Relaxed crystal structures

FeCr2S4 (Fd-3m), relaxed in r2SCAN+rVV10:
{"group": "Fd-3m", "origin": 2, "cell": {"a": 9.917}, "sites": [["Fe", "8a", 0.125, 0.125, 0.125], ["Cr", "16d", 0.5, 0.5, 0.5], ["S", "32e", 0.2581, 0.2581, 0.2581]]}

Na5FeS4 (P21/m), relaxed in r2SCAN+rVV10:
{"group": "P2_1/m", "cell": {"a": 7.657, "b": 8.567, "c": 6.606, "beta": 88.76}, "sites": [["Fe", "2e", 0.1825, 0.25, 0.3555], ["S", "2e", 0.1872, 0.25, 0.7022], ["S", "2e", 0.8994, 0.25, 0.2467], ["S", "4f", 0.3219, 0.0275, 0.2326], ["Na", "2a", 0, 0, 0], ["Na", "2e", 0.4735, 0.25, -0.0362], ["Na", "2e", 0.8452, 0.25, 0.6699], ["Na", "4f", 0.6641, 0.0271, 0.346]]}

Li5Fe3S7 (R3), relaxed in r2SCAN+rVV10:
{"group": "R3", "cell": {"a": 10.242, "c": 9.401}, "sites": [["Fe", "9b", 0.1379, 0.4329, 0.248], ["S", "9b", 0.12, 0.425, 0.0124], ["S", "9b", 0.4455, 0.2969, -0.0075], ["S", "3a", 0, 0, 0.0112], ["Li", "9b", 0.4294, 0.284, 0.2744], ["Li", "3a", 0, 0, 0.2529], ["Li", "3a", 0, 0, 0.7755]]}

RbFeS2 (C2), relaxed in r2SCAN+rVV10:
{"group": "C2", "cell": {"a": 10.428, "b": 10.395, "c": 7.885, "beta": 110.7}, "sites": [["Fe", "4c", 0.1684, 0.875, 0.1656], ["Fe", "4c", 0.9275, 0.1211, 0.1858], ["S", "4c", 0.1074, -0.0056, 0.3654], ["S", "4c", 0.3404, 0.7562, 0.3374], ["S", "4c", 0.2454, 0.0001, -0.0093], ["S", "2a", 0, 0.2412, 0], ["S", "2a", 0, 0.745, 0], ["Rb", "4c", 0.3189, 0.253, 0.2862], ["Rb", "4c", 0.5773, -0.0109, 0.2821]]}

LiFeS2 (P1), relaxed in r2SCAN+rVV10:
{"group": "P1", "cell": {"a": 6.696, "b": 10.056, "c": 7.324, "alpha": 120.03, "beta": 90.04, "gamma": 70.18}, "sites": [["Fe", "1a", 0, 0, 0], ["Fe", "1a", 0.4102, 0.1987, -0.0099], ["Fe", "1a", 0.1869, 0.6027, -0.0036], ["Fe", "1a", 0.9706, 0.4009, 0.4991], ["Fe", "1a", 0.7749, 0.804, 0.504], ["Li", "1a", 0.8012, 0.4069, 0.0009], ["Li", "1a", 0.6039, 0.8024, -0.0186], ["Li", "1a", 0.3638, 0.6014, 0.4955], ["Li", "1a", 0.1607, 0.0094, 0.4949], ["Li", "1a", 0.5716, 0.2083, 0.5122], ["S", "1a", 0.0728, 0.2377, 0.1189], ["S", "1a", 0.4227, 0.4467, 0.1014], ["S", "1a", 0.8482, 0.67, 0.1432], ["S", "1a", 0.2335, 0.8405, 0.0998], ["S", "1a", 0.6526, 0.0659, 0.1163], ["S", "1a", 0.8759, 0.2693, 0.6196], ["S", "1a", 0.2599, 0.4576, 0.6303], ["S", "1a", 0.696, 0.6406, 0.5891], ["S", "1a", 0.0656, 0.8626, 0.6339], ["S", "1a", 0.4845, 0.0421, 0.6308]]}

NaFeS2 (P1), relaxed in r2SCAN+rVV10:
{"group": "P1", "cell": {"a": 7.189, "b": 10.656, "c": 7.79, "alpha": 122.04, "beta": 93, "gamma": 64.49}, "sites": [["Fe", "1a", 0, 0, 0], ["Fe", "1a", 0.3848, 0.2212, 0.0365], ["Fe", "1a", 0.1416, 0.6156, 0.0187], ["Fe", "1a", 0.9491, 0.397, 0.5088], ["Fe", "1a", 0.7765, 0.8146, 0.5224], ["Na", "1a", 0.7489, 0.4622, 0.078], ["Na", "1a", 0.5575, 0.8458, -0.0419], ["Na", "1a", 0.3947, 0.5596, 0.5628], ["Na", "1a", 0.1237, 0.0248, 0.5007], ["Na", "1a", 0.5787, 0.1534, 0.5084], ["S", "1a", 0.0971, 0.2084, 0.1476], ["S", "1a", 0.3431, 0.4717, 0.145], ["S", "1a", 0.7978, 0.7479, 0.1917], ["S", "1a", 0.223, 0.8133, 0.0672], ["S", "1a", 0.6622, 0.1096, 0.1393], ["S", "1a", 0.7809, 0.338, 0.6558], ["S", "1a", 0.1903, 0.443, 0.6795], ["S", "1a", 0.7169, 0.6308, 0.533], ["S", "1a", 0.0327, 0.8713, 0.6589], ["S", "1a", 0.4463, 0.0447, 0.6904]]}

BaFe2S3 (Amm2), relaxed in r2SCAN+rVV10:
{"group": "Amm2", "cell": {"a": 5.223, "b": 8.774, "c": 11.468}, "sites": [["Ba", "2a", 0, 0, 0], ["Ba", "2b", 0.5, 0, 0.3802], ["Fe", "8f", 0.24, 0.1472, 0.6895], ["S", "2a", 0, 0, 0.5555], ["S", "2b", 0.5, 0, 0.8057], ["S", "4d", 0, 0.2103, 0.3124], ["S", "4e", 0.5, 0.2103, 0.074]]}
